Relaxed point defects in Hf7SiO16 (P1)

Each is one defect in a periodic cell, named by the atoms that it adds and removes. Nearby atoms may have rearranged, and its site needn't be the most stable one. Unless it was free, the lattice is the bulk crystal's, which may come from another functional.

La in place of one Hf atom (Hf27LaO64Si4, charge -1), loosely relaxed in r2SCAN:
96
Lattice="-6.8453 7.3323 0.0054 -0.9916 -0.922 -10.0242 -7.7716 -7.3639 0.0145" pbc="T T T"
Hf -8.225 -0.988 -9.992
Hf -7.879 6.348 -10.005
O -4.957 -2.132 -9.257
O -10.176 -0.682 -9.157
O -2.951 -0.613 -9.209
O -6.28 3.005 -9.178
O -8.874 -6.04 -9.069
O -6.7 -4.412 -9.09
O -12.32 -2.097 -9.084
O -8.372 1.252 -9.139
O -4.911 0.75 -8.809
O -8.372 4.57 -8.771
O -8.791 -2.837 -8.705
O -10.409 2.863 -8.715
O -10.998 -4.463 -8.539
O -12.261 0.485 -8.534
O -14.547 -0.882 -8.314
O -7.123 -0.872 -8.309
Hf -3.377 -2.349 -7.904
Hf -6.728 1.161 -7.856
Hf -7.206 -6.236 -7.771
Hf -10.662 -2.396 -7.824
Hf -10.185 0.956 -7.801
Hf -6.786 -2.765 -7.667
Hf -2.84 1.024 -7.746
Hf -6.221 4.607 -7.741
O -6.862 2.875 -6.769
O -7.403 -4.493 -6.684
O -5.033 -3.009 -6.708
O -3.437 -0.7 -6.702
O -12.34 -2.991 -6.567
O -10.65 -0.746 -6.642
O -8.546 0.884 -6.611
O -8.994 -6.559 -6.544
O -9.626 3.817 -6.337
O -10.087 -3.432 -6.083
O -13.375 0.16 -6.054
O -6.086 0.237 -6.144
O -7.273 5.246 -6.095
O -7.722 -2.076 -5.99
O -11.156 1.792 -6.032
O -3.788 1.851 -5.974
Si -4.316 -3.966 -5.422
Si -11.588 -3.926 -5.235
Hf -7.984 3.482 -5.202
Hf -8.239 -7.746 -5.068
Hf -7.862 -0.271 -5.104
Hf -4.444 0.009 -5.066
Hf -8.413 -3.874 -5.035
Hf -11.697 -0.126 -4.992
O -5.753 -3.836 -4.43
O -5.267 3.35 -4.278
O -11.588 -1.988 -4.12
O -4.314 -1.734 -4.1
O -9.592 -0.365 -4.054
O -7.573 1.784 -4.128
O -9.964 3.415 -4.112
O -8.133 -5.641 -3.985
O -2.211 -0.254 -4.039
O -10.361 -4.228 -3.876
O -6.376 -0.444 -3.675
O -7.701 4.823 -3.651
O -13.636 -0.55 -3.602
O -8.18 -2.57 -3.489
O -11.727 1.148 -3.476
O -4.231 1.084 -3.37
Hf -6.078 -2.4 -3.001
Hf -5.62 4.879 -2.915
Hf -2.748 -1.99 -2.833
Hf -2.246 1.379 -2.79
Hf -10.07 -1.971 -2.659
Hf -6.055 1.473 -2.648
La -9.578 1.624 -2.644
Hf -6.584 -5.954 -2.543
O -4.47 -2.573 -1.797
O -6.603 -4.132 -1.744
O -11.795 -2.654 -1.687
O -6.212 3.23 -1.716
O -8.372 -6.31 -1.566
O -7.674 0.96 -1.572
O -2.862 -0.435 -1.511
O -10.318 -0.442 -1.357
O -8.991 3.983 -1.307
O -6.679 5.66 -1.184
O -9.434 -3.221 -1.098
O -7.001 -1.692 -1.132
O -3.169 1.892 -1.026
O -5.28 0.525 -0.794
O -12.731 0.469 -0.739
O -10.741 1.95 -0.697
Hf -7.681 -3.384 -0.181
Si -3.669 0.371 -0.176
Hf -7.334 3.97 -0.159
Hf -3.982 -3.511 -0.132
Hf -3.491 3.616 -0.095
Si -11.103 0.354 -0.005

La in place of one Hf atom (Hf27LaO64Si4, charge +1), loosely relaxed in r2SCAN:
96
Lattice="-6.8453 7.3323 0.0054 -0.9916 -0.922 -10.0242 -7.7716 -7.3639 0.0145" pbc="T T T"
Hf -8.344 -0.961 -10.013
O -4.876 -1.894 -9.256
O -6.764 -4.454 -9.155
O -12.283 -2.079 -9.193
O -10.261 -0.61 -9.245
O -2.756 -0.566 -9.165
O -6.263 3.01 -9.154
O -8.865 -6.022 -9.073
O -8.497 1.431 -9.1
O -4.925 0.762 -8.864
O -8.868 -2.749 -8.771
O -12.229 0.702 -8.818
O -8.295 4.573 -8.817
O -10.984 -4.472 -8.561
O -10.705 2.99 -8.509
O -14.45 -0.857 -8.37
O -7.276 -0.684 -8.389
Hf -3.235 -2.26 -8.068
Hf -10.681 -2.412 -7.876
Hf -6.762 1.213 -7.872
Hf -7.211 -6.195 -7.816
Hf -10.196 1.019 -7.804
Hf -2.85 1.017 -7.755
Hf -6.246 4.63 -7.733
La -6.498 -2.656 -7.538
O -10.673 -0.747 -6.717
O -3.517 -0.737 -6.745
O -6.92 2.902 -6.733
O -9.009 -6.593 -6.572
O -7.328 -4.597 -6.574
O -12.37 -2.996 -6.605
O -8.573 0.962 -6.591
O -9.598 3.997 -6.317
O -6.088 0.149 -6.183
O -10.136 -3.492 -6.135
O -13.359 0.09 -6.141
O -7.303 5.256 -6.082
O -4.19 -3.257 -6.01
O -11.149 1.642 -5.986
O -3.857 1.816 -5.976
O -7.879 -2.06 -5.848
Si -11.642 -3.944 -5.278
Hf -7.859 -0.237 -5.155
Hf -8.25 -7.712 -5.081
Hf -8.476 -3.903 -5.07
Hf -11.726 -0.227 -5.069
Hf -7.945 3.474 -5.103
Hf -4.429 -0.06 -5.042
Si -11.318 2.775 -4.785
O -5.923 -3.954 -4.259
O -5.389 3.348 -4.342
O -11.564 -2.08 -4.21
O -2.252 -0.277 -4.061
O -8.174 -5.687 -4.018
O -9.588 -0.322 -4.007
O -7.731 1.738 -4.02
O -10.406 -4.249 -3.889
O -4.355 -1.77 -3.95
O -9.891 3.095 -3.925
O -13.515 -0.502 -3.668
O -6.432 -0.431 -3.669
O -11.585 1.334 -3.636
O -7.729 4.837 -3.603
O -8.211 -2.683 -3.433
O -4.276 1.099 -3.399
Hf -5.6 4.901 -2.958
Hf -6.124 -2.347 -2.876
Hf -2.264 1.365 -2.811
Hf -10.05 -2.106 -2.712
Hf -2.784 -1.966 -2.686
Hf -9.508 1.286 -2.724
Hf -6.081 1.456 -2.665
Hf -6.591 -5.849 -2.623
O -6.173 3.233 -1.772
O -6.615 -4.117 -1.689
O -11.797 -2.64 -1.725
O -4.498 -2.622 -1.682
O -8.324 -6.277 -1.622
O -7.869 1.061 -1.61
O -10.243 -0.419 -1.544
O -2.905 -0.355 -1.509
O -7.055 -1.643 -1.155
O -6.606 5.718 -1.244
O -9.453 -3.22 -1.09
O -10.515 1.866 -1.061
O -3.207 1.923 -1.064
O -8.999 4.122 -1.117
O -12.636 0.533 -0.86
O -5.391 0.573 -0.862
Hf -7.217 4.008 -0.259
Si -3.788 0.465 -0.22
Hf -4.015 -3.759 -0.127
Hf -7.696 -3.352 -0.117
Si -11.005 0.359 -0.137
Hf -3.485 3.648 -0.114
Hf -14.55 -0.028 -0.027

La in place of one Hf atom (Hf27LaO64Si4, atomic moments summing to 0.9 μB), loosely relaxed in r2SCAN:
96
Lattice="-6.8453 7.3323 0.0054 -0.9916 -0.922 -10.0242 -7.7716 -7.3639 0.0145" pbc="T T T"
O -6.789 -4.476 -9.167
O -12.297 -2.058 -9.157
O -4.867 -1.924 -9.222
O -10.265 -0.586 -9.201
O -6.27 3.012 -9.175
O -8.889 -6.026 -9.067
O -2.799 -0.579 -9.138
O -8.502 1.461 -9.092
O -4.937 0.745 -8.85
O -8.919 -2.76 -8.806
O -12.24 0.705 -8.803
O -8.314 4.583 -8.818
O -11.018 -4.469 -8.554
O -10.696 2.954 -8.567
O -14.475 -0.842 -8.351
O -7.33 -0.664 -8.426
Hf -3.258 -2.327 -7.931
Hf -6.768 1.209 -7.89
Hf -7.213 -6.182 -7.807
Hf -10.693 -2.38 -7.85
Hf -2.847 1.014 -7.755
Hf -10.184 1.053 -7.777
Hf -6.236 4.645 -7.757
La -6.577 -2.646 -7.595
O -10.672 -0.71 -6.684
O -3.412 -0.714 -6.684
O -6.815 2.887 -6.736
O -9.004 -6.544 -6.562
O -7.333 -4.588 -6.561
O -12.363 -2.978 -6.606
O -8.542 0.939 -6.596
O -9.233 3.736 -6.518
O -4.548 -3.05 -6.278
O -6.074 0.119 -6.208
O -10.148 -3.487 -6.134
O -13.354 0.147 -6.116
O -7.198 5.274 -6.055
O -3.877 1.817 -5.973
O -11.156 1.727 -5.947
O -7.898 -2.064 -5.823
Si -11.654 -3.95 -5.287
Hf -8.254 -7.695 -5.084
Si -4.443 -4.196 -5.096
Hf -8.493 -3.912 -5.07
Hf -7.84 -0.24 -5.15
Hf -7.813 3.469 -5.089
Hf -11.728 -0.173 -5.023
Hf -4.433 -0.074 -5.041
O -5.407 3.382 -4.359
O -5.836 -4.054 -4.189
O -11.567 -2.035 -4.173
O -9.931 3.16 -4.063
O -8.178 -5.677 -4.005
O -4.347 -1.805 -3.977
O -9.531 -0.343 -3.981
O -2.254 -0.269 -4.046
O -7.732 1.729 -4.006
O -10.434 -4.251 -3.895
O -13.57 -0.504 -3.665
O -6.41 -0.451 -3.669
O -7.725 4.848 -3.585
O -8.204 -2.722 -3.419
O -11.553 1.075 -3.421
O -4.288 1.096 -3.395
Hf -6.118 -2.387 -2.881
Hf -5.6 4.925 -2.942
Hf -9.566 1.317 -2.772
Hf -2.258 1.367 -2.797
Hf -10.044 -2.087 -2.696
Hf -2.777 -1.976 -2.703
Hf -6.54 -5.857 -2.634
Hf -6.088 1.424 -2.618
O -6.173 3.23 -1.77
O -6.592 -4.127 -1.676
O -11.795 -2.629 -1.707
O -4.498 -2.595 -1.676
O -8.321 -6.268 -1.615
O -7.896 1.057 -1.617
O -10.197 -0.443 -1.482
O -2.89 -0.375 -1.499
O -7.069 -1.662 -1.169
O -9.004 4.076 -1.174
O -6.614 5.726 -1.234
O -9.465 -3.268 -1.106
O -10.51 1.855 -1.046
O -3.213 1.898 -1.049
O -12.645 0.527 -0.825
O -5.383 0.539 -0.85
Hf -7.245 4.022 -0.257
Si -3.761 0.426 -0.187
Hf -4.032 -3.768 -0.137
Hf -7.709 -3.377 -0.139
Si -11.014 0.368 -0.124
Hf -3.491 3.625 -0.113
Hf -7.405 -0.051 -0.019
Hf -14.589 -0.017 -0.009

La in place of one Hf atom (Hf27LaO64Si4, charge +3), loosely relaxed in r2SCAN:
96
Lattice="-6.8453 7.3323 0.0054 -0.9916 -0.922 -10.0242 -7.7716 -7.3639 0.0145" pbc="T T T"
Hf -4.826 -3.967 -9.976
Hf -8.121 -1.055 -9.961
O -11.305 1.25 -9.875
O -8.688 -6.12 -9.17
O -12.219 -2.413 -9.189
O -4.831 -2.061 -9.175
O -12.263 0.387 -9.176
O -6.27 3.019 -9.188
O -2.919 -0.552 -9.125
O -8.308 1.25 -9.147
O -6.521 -4.455 -9.029
O -9.901 -0.799 -8.98
O -14.051 -0.947 -8.768
O -4.865 0.796 -8.757
O -8.669 -2.929 -8.727
O -8.242 4.75 -8.708
O -10.84 -4.503 -8.56
O -10.111 3.083 -8.611
O -7.022 -0.879 -8.279
Hf -10.057 0.94 -7.901
Hf -7.153 -6.161 -7.768
Hf -10.534 -2.448 -7.837
Hf -6.692 1.112 -7.828
Hf -6.187 4.573 -7.752
Hf -3.236 -2.299 -7.72
Hf -2.869 1.056 -7.659
Hf -6.844 -2.753 -7.612
O -5.022 -2.994 -6.785
O -6.804 2.859 -6.784
O -8.906 -6.696 -6.72
O -7.499 -4.499 -6.697
O -10.709 -0.723 -6.714
O -12.314 -2.996 -6.603
O -3.432 -0.669 -6.581
O -8.571 0.927 -6.558
O -11.513 1.768 -6.447
O -13.393 -0.039 -6.219
O -7.394 5.233 -6.226
O -10.073 -3.409 -6.06
O -6.117 0.277 -6.056
O -7.805 -1.994 -6.016
O -3.756 1.871 -5.89
O -9.766 3.75 -5.834
Si -4.611 -4.11 -5.589
Si -11.616 -3.846 -5.223
Hf -7.85 3.394 -5.219
Hf -8.293 -7.796 -5.132
Hf -11.707 -0.198 -5.123
Hf -8.389 -3.769 -5.006
Hf -7.906 -0.241 -4.988
Hf -4.476 -0.009 -4.963
O -6.037 -3.774 -4.581
O -5.372 3.395 -4.317
O -11.629 -2.023 -4.21
O -10.763 2.446 -4.158
O -8.239 -5.641 -4.124
O -4.23 -1.831 -4.036
O -9.718 -0.281 -3.99
O -2.217 -0.211 -4.009
O -7.714 1.808 -3.982
O -10.364 -4.083 -3.796
O -13.587 -0.492 -3.708
O -6.31 -0.431 -3.662
O -11.705 1.41 -3.694
O -7.77 4.831 -3.717
O -8.182 -2.392 -3.497
O -4.261 1.146 -3.323
Hf -6.022 -2.39 -2.973
Hf -5.679 4.889 -2.899
Hf -2.314 1.48 -2.832
Hf -6.775 -5.902 -2.723
Hf -10.108 -1.963 -2.714
Hf -2.677 -1.866 -2.711
Hf -6.076 1.481 -2.55
La -9.611 1.645 -2.233
O -6.635 -4.144 -1.862
O -4.362 -2.806 -1.838
O -11.837 -2.599 -1.695
O -6.283 3.264 -1.706
O -8.427 -6.22 -1.637
O -7.694 0.797 -1.573
O -2.851 -0.407 -1.402
O -10.486 -0.351 -1.315
O -8.955 3.976 -1.227
O -6.813 5.726 -1.226
O -9.402 -3.093 -1.102
O -6.783 -1.763 -1.082
O -12.831 0.401 -1.104
O -3.119 1.96 -0.992
O -5.232 0.587 -0.735
Hf -7.649 -3.428 -0.231
Hf -11.208 -3.66 -0.059
Si -11.628 -0.133 -0.09
Si -3.616 0.499 -0.1
Hf -0.098 0.036 -0.03
Hf -7.282 4.049 -0.045

La in place of one Hf atom (Hf27LaO64Si4, charge +2, atomic moments summing to 0.9 μB), loosely relaxed in r2SCAN:
96
Lattice="-6.8453 7.3323 0.0054 -0.9916 -0.922 -10.0242 -7.7716 -7.3639 0.0145" pbc="T T T"
O -4.878 -1.881 -9.287
O -6.765 -4.439 -9.168
O -12.29 -2.061 -9.183
O -10.263 -0.6 -9.234
O -2.74 -0.548 -9.184
O -6.263 3.017 -9.157
O -8.864 -6.016 -9.068
O -8.521 1.469 -9.08
O -4.931 0.764 -8.884
O -8.871 -2.745 -8.771
O -12.221 0.723 -8.809
O -8.286 4.581 -8.823
O -10.987 -4.465 -8.571
O -10.744 3.04 -8.461
O -14.452 -0.843 -8.362
O -7.295 -0.67 -8.395
Hf -3.23 -2.223 -8.133
Hf -10.688 -2.405 -7.879
Hf -6.769 1.223 -7.883
Hf -7.205 -6.182 -7.819
Hf -10.201 1.037 -7.801
Hf -2.849 1.03 -7.769
Hf -6.251 4.643 -7.739
La -6.512 -2.653 -7.562
O -3.534 -0.755 -6.768
O -10.665 -0.729 -6.713
O -6.909 2.908 -6.74
O -9.02 -6.575 -6.569
O -7.314 -4.592 -6.572
O -12.378 -2.978 -6.602
O -8.583 0.989 -6.571
O -9.609 4.04 -6.281
O -6.1 0.15 -6.2
O -10.149 -3.491 -6.148
O -13.357 0.089 -6.146
O -7.33 5.247 -6.075
O -11.161 1.686 -5.962
O -3.879 1.818 -5.992
O -4.098 -3.257 -5.903
O -7.87 -2.07 -5.846
Si -11.654 -3.94 -5.286
Hf -7.862 -0.241 -5.16
Hf -8.255 -7.702 -5.093
Hf -8.495 -3.917 -5.092
Hf -11.731 -0.246 -5.071
Hf -4.443 -0.043 -5.074
Hf -7.838 3.435 -5.058
Si -11.299 2.69 -4.66
O -5.442 3.352 -4.364
O -5.904 -4.007 -4.215
O -11.576 -2.095 -4.215
O -4.346 -1.846 -4.065
O -2.254 -0.296 -4.065
O -8.189 -5.691 -4.023
O -9.579 -0.346 -3.999
O -7.706 1.694 -4.003
O -10.437 -4.261 -3.906
O -9.855 3.06 -3.878
O -13.522 -0.5 -3.675
O -6.404 -0.46 -3.685
O -11.566 1.287 -3.6
O -7.72 4.819 -3.577
O -8.216 -2.716 -3.441
O -4.28 1.078 -3.418
Hf -5.598 4.913 -2.951
Hf -6.155 -2.37 -2.882
Hf -2.266 1.358 -2.823
Hf -10.049 -2.113 -2.71
Hf -2.769 -1.972 -2.696
Hf -9.486 1.25 -2.692
Hf -6.07 1.441 -2.652
Hf -6.604 -5.847 -2.625
O -6.153 3.227 -1.774
O -6.617 -4.121 -1.678
O -11.795 -2.626 -1.723
O -4.497 -2.611 -1.724
O -8.326 -6.274 -1.625
O -7.854 1.076 -1.587
O -10.227 -0.421 -1.527
O -2.915 -0.353 -1.533
O -7.075 -1.649 -1.17
O -6.59 5.724 -1.246
O -9.458 -3.238 -1.1
O -3.231 1.925 -1.091
O -9.001 4.176 -1.08
O -10.5 1.882 -1.05
O -12.627 0.547 -0.857
O -5.405 0.556 -0.868
Hf -7.196 4.014 -0.267
Si -3.808 0.474 -0.25
Hf -4.014 -3.731 -0.133
Hf -7.707 -3.356 -0.116
Si -11.001 0.372 -0.128
Hf -3.49 3.645 -0.123
Hf -7.368 -0.054 0.01
Hf -14.527 -0.019 -0.035
